Crystal record: Os6AlSi (P4/mmm)

Os6AlSi was derived from Fe6AlSi (P4/mmm; itself a constructed crystal) by replacing Fe by Ni, then replacing Ni by Os.

Method
Our DFT code relaxed the cell in r2SCAN, with our DFT code's soft PAW datasets, plane waves to 500 eV, Gaussian smearing of 0.1 eV. A copy was also relaxed with the hybrid HSE06 (our DFT code), the machine-learned potential PET-OMat-S and optB88-vdW (VASP).

Computing times, on virtual CPUs of a shared AMD EPYC server
Method | k-points | One run
r2SCAN (our DFT code) | 11×11×6 | 52 s on 1 CPU
optB88-vdW (VASP) | 11×11×6 | not given
r2SCAN+rVV10 (our DFT code) | 11×11×6 | 43 s on 1 CPU
MS-PBEl (VASP) | 11×11×6 | not given
HSE06 (our DFT code) | 9×9×5 | 32 s on 6 CPUs
PET-OMat-S | n/a | 1 s on 1 CPU
One run is the wall time to compute the 8-atom cell from scratch, at fixed geometry with those k-points, plus any analysis of its bands, orbitals and charges, which differs between methods.

A machine-learned potential finds that this structure, once disturbed, distorts and gains at least 199 meV per atom. HSE06 tends to make a metal's bands too wide and its moments too large, so a GGA is often nearer to measurement. The density of states is a broadened average over interpolated bands, and can be 20% or more from the value at the Fermi level itself.

Properties
Method | Formation energy (eV/atom) | Volume per atom (Å³) | Density of states at E_F (states/eV per atom) | Highest phonon at Γ (cm⁻¹)
r2SCAN | 0.326 | 13.93 | 1.41 | 299
HSE06 | 0.393 | 13.76 | 1.12 | 298
PET-OMat-S | 0.289 | 14.22 | n/a | 285
optB88-vdW | 0.315 | 14.34 | 1.53 | n/a

It has no band gap in r2SCAN, and the states at the Fermi level are mainly Os d. It has none in HSE06 either.

Stability
At 0 K, r2SCAN finds it unstable, with imaginary vibration at the zone centre (down to 79i cm⁻¹). In r2SCAN it is unstable against its elements.

Structure
data_Os6AlSi
_symmetry_space_group_name_H-M 'P4/mmm'
_symmetry_Int_Tables_number 123
_cell_length_a 3.822
_cell_length_b 3.822
_cell_length_c 7.628
_cell_angle_alpha 90
_cell_angle_beta 90
_cell_angle_gamma 90
loop_
_atom_site_label
_atom_site_fract_x
_atom_site_fract_y
_atom_site_fract_z
Al1 0.5 0.5 0
Si1 0.5 0.5 0.5
Os1 0 0 0
Os2 0 0 0.5
Os3 0 0.5 0.2543